Relaxed structures: F-43m InP(100) on Pnnm OsP2(101)

2 cells of InP(100) on 1 of OsP2(101), with [001] along [10-1]; the film is strained by +0.1% and −0.2% in the plane and +0.1% along its normal. The learned potential PET-MAD placed the film on the substrate, for up to three pairs of terminations. DFT then relaxed up to 6 Å on each side of the interface, with the rest of the substrate held and the rest of the film rigid, and the same atoms of each slab alone.

The interface (16 In, 18 Os and 52 P atoms), relaxed in r2SCAN+rVV10:
86
Lattice="5.8719 0 0 0 5.8946 0 0 0 60.48" pbc="T T F"
P 5.146 3.721 7.358
P 2.208 5.129 7.353
Os 2.994 3.022 7.762
Os 0.06 5.828 7.764
P 3.725 0.76 7.869
P 0.787 2.197 7.868
P 3.655 3.693 9.79
P 0.72 5.153 9.79
Os 4.367 0.008 10.209
Os 1.428 2.942 10.207
P 2.166 0.752 10.6
P 5.098 2.198 10.601
P 2.19 3.696 12.299
P 5.126 5.146 12.299
Os 2.907 0 12.712
Os 5.843 2.947 12.712
P 0.689 0.748 13.126
P 3.625 2.199 13.126
P 0.727 3.696 14.839
P 3.663 5.146 14.839
Os 1.444 0 15.252
Os 4.38 2.947 15.252
P 5.098 0.748 15.665
P 2.162 2.199 15.665
P 5.136 3.696 17.379
P 2.2 5.146 17.379
Os 5.853 0 17.792
Os 2.917 2.947 17.792
P 3.634 0.748 18.205
P 0.698 2.199 18.205
P 3.672 3.696 19.919
P 0.736 5.146 19.919
Os 4.39 0 20.332
Os 1.454 2.947 20.332
P 2.171 0.748 20.745
P 5.107 2.199 20.745
P 2.209 3.696 22.458
P 5.145 5.146 22.458
Os 2.926 0 22.872
Os 5.862 2.947 22.872
P 0.708 0.748 23.285
P 3.644 2.199 23.285
P 0.733 3.699 25.013
P 3.672 5.144 24.99
Os 4.389 2.954 25.403
Os 1.466 5.891 25.422
P 5.113 0.757 25.787
P 2.177 2.204 25.83
P 5.062 3.715 27.618
P 2.134 5.129 27.622
Os 5.812 0.009 27.887
Os 2.898 2.881 27.939
P 3.667 0.734 28.225
P 0.626 2.176 28.331
P 1.553 3.178 29.955
In 0.255 5.279 30.499
In 3.53 1.884 30.761
P 1.942 0.428 32.148
P 4.935 3.515 32.093
In 0.477 1.962 33.573
In 3.384 4.833 33.607
P 4.849 0.464 35.069
P 1.913 3.411 35.069
In 3.381 1.937 36.541
In 0.445 4.885 36.541
P 1.913 0.464 38.014
P 4.849 3.411 38.014
In 0.445 1.937 39.486
In 3.381 4.885 39.486
P 4.849 0.464 40.958
P 1.913 3.411 40.958
In 3.381 1.937 42.431
In 0.445 4.885 42.431
P 1.913 0.464 43.903
P 4.849 3.411 43.903
In 0.445 1.937 45.375
In 3.381 4.885 45.375
P 4.849 0.464 46.848
P 1.913 3.411 46.848
In 3.367 1.956 48.32
In 0.461 4.867 48.315
P 1.915 0.46 49.809
P 4.851 3.417 49.817
In 0.116 1.602 51.212
In 3.724 5.228 51.225
P 4.829 0.507 53.046

The strained slab of F-43m InP(100) alone (16 In and 16 P atoms), relaxed in r2SCAN+rVV10:
32
Lattice="5.8719 0 0 0 5.8946 0 0 0 38.4" pbc="T T F"
P 1.6 2.939 7.111
In 2.881 1.957 8.918
In 0.623 4.222 8.921
P 1.756 0.125 10.341
P 4.672 3.091 10.346
In 0.248 1.577 11.827
In 3.205 4.548 11.845
P 4.666 0.113 13.308
P 1.73 3.061 13.308
In 3.198 1.587 14.78
In 0.262 4.534 14.78
P 1.73 0.113 16.253
P 4.666 3.061 16.253
In 0.262 1.587 17.725
In 3.198 4.534 17.725
P 4.666 0.113 19.197
P 1.73 3.061 19.197
In 3.198 1.587 20.67
In 0.262 4.534 20.67
P 1.73 0.113 22.142
P 4.666 3.061 22.142
In 0.262 1.587 23.614
In 3.198 4.534 23.614
P 4.666 0.113 25.087
P 1.73 3.061 25.087
In 3.184 1.606 26.559
In 0.278 4.517 26.554
P 1.732 0.11 28.049
P 4.668 3.067 28.056
In 5.805 1.251 29.451
In 3.541 4.877 29.464
P 4.646 0.157 31.285

The interface (16 In, 18 Os and 52 P atoms), relaxed in r2SCAN+rVV10:
86
Lattice="5.8719 0 0 0 5.8946 0 0 0 57.6" pbc="T T F"
P 5.146 3.721 6.861
P 2.208 5.129 6.856
Os 2.994 3.022 7.265
Os 0.06 5.828 7.267
P 3.725 0.76 7.372
P 0.787 2.197 7.371
P 3.655 3.693 9.293
P 0.72 5.153 9.293
Os 4.367 0.008 9.712
Os 1.428 2.942 9.71
P 2.166 0.752 10.103
P 5.098 2.198 10.104
P 2.19 3.696 11.802
P 5.126 5.146 11.802
Os 2.907 0 12.215
Os 5.843 2.947 12.215
P 0.689 0.748 12.629
P 3.625 2.199 12.629
P 0.727 3.696 14.342
P 3.663 5.146 14.342
Os 1.444 0 14.755
Os 4.38 2.947 14.755
P 5.098 0.748 15.168
P 2.162 2.199 15.168
P 5.136 3.696 16.882
P 2.2 5.146 16.882
Os 5.853 0 17.295
Os 2.917 2.947 17.295
P 3.634 0.748 17.708
P 0.698 2.199 17.708
P 3.672 3.696 19.422
P 0.736 5.146 19.422
Os 4.39 0 19.835
Os 1.454 2.947 19.835
P 2.171 0.748 20.248
P 5.107 2.199 20.248
P 2.209 3.696 21.961
P 5.145 5.146 21.961
Os 2.926 0 22.375
Os 5.862 2.947 22.375
P 0.708 0.748 22.788
P 3.644 2.199 22.788
P 0.741 3.697 24.496
P 3.668 5.137 24.508
Os 4.399 2.949 24.93
Os 1.458 5.886 24.901
P 5.107 0.738 25.33
P 2.182 2.198 25.315
P 5.1 3.723 27.105
P 2.18 5.14 27.081
Os 0.018 0.036 27.387
Os 2.915 2.947 27.447
P 3.598 0.744 27.813
P 0.729 2.205 27.773
P 0.671 0.966 29.711
In 4.564 5.208 29.668
P 3.007 3.318 29.815
In 4.545 1.921 31.279
In 1.587 4.861 31.277
P 3.081 0.417 32.795
P 0.122 3.382 32.797
In 1.603 1.898 34.277
In 4.539 4.845 34.277
P 0.135 0.424 35.749
P 3.071 3.372 35.749
In 4.539 1.898 37.221
In 1.603 4.845 37.221
P 3.071 0.424 38.694
P 0.135 3.372 38.694
In 1.603 1.898 40.166
In 4.539 4.845 40.166
P 0.135 0.424 41.638
P 3.071 3.372 41.638
In 4.539 1.898 43.111
In 1.603 4.845 43.111
P 3.071 0.424 44.583
P 0.135 3.372 44.583
In 1.603 1.898 46.055
In 4.539 4.845 46.055
P 0.14 0.428 47.518
P 3.064 3.369 47.515
In 4.538 1.901 49.003
In 1.604 4.845 49.008
P 3.288 0.214 50.559
P 5.793 3.588 50.56
In 1.597 1.894 50.769

The strained slab of F-43m InP(100) alone (16 In and 16 P atoms), relaxed in r2SCAN+rVV10:
32
Lattice="5.8719 0 0 0 5.8946 0 0 0 34.56" pbc="T T F"
In 4.548 4.817 6.617
P 0.354 0.604 6.872
P 2.87 3.136 6.871
In 4.547 1.869 8.433
In 1.612 4.816 8.437
P 3.084 0.392 9.923
P 0.141 3.344 9.923
In 1.612 1.867 11.393
In 4.548 4.814 11.393
P 0.144 0.393 12.865
P 3.08 3.34 12.865
In 4.548 1.867 14.337
In 1.612 4.814 14.337
P 3.08 0.393 15.81
P 0.144 3.34 15.81
In 1.612 1.867 17.282
In 4.548 4.814 17.282
P 0.144 0.393 18.754
P 3.08 3.34 18.754
In 4.548 1.867 20.227
In 1.612 4.814 20.227
P 3.08 0.393 21.699
P 0.144 3.34 21.699
In 1.612 1.867 23.171
In 4.548 4.814 23.171
P 0.149 0.396 24.634
P 3.074 3.338 24.631
In 4.547 1.869 26.119
In 1.613 4.814 26.123
P 3.297 0.183 27.675
P 5.802 3.557 27.676
In 1.606 1.863 27.886
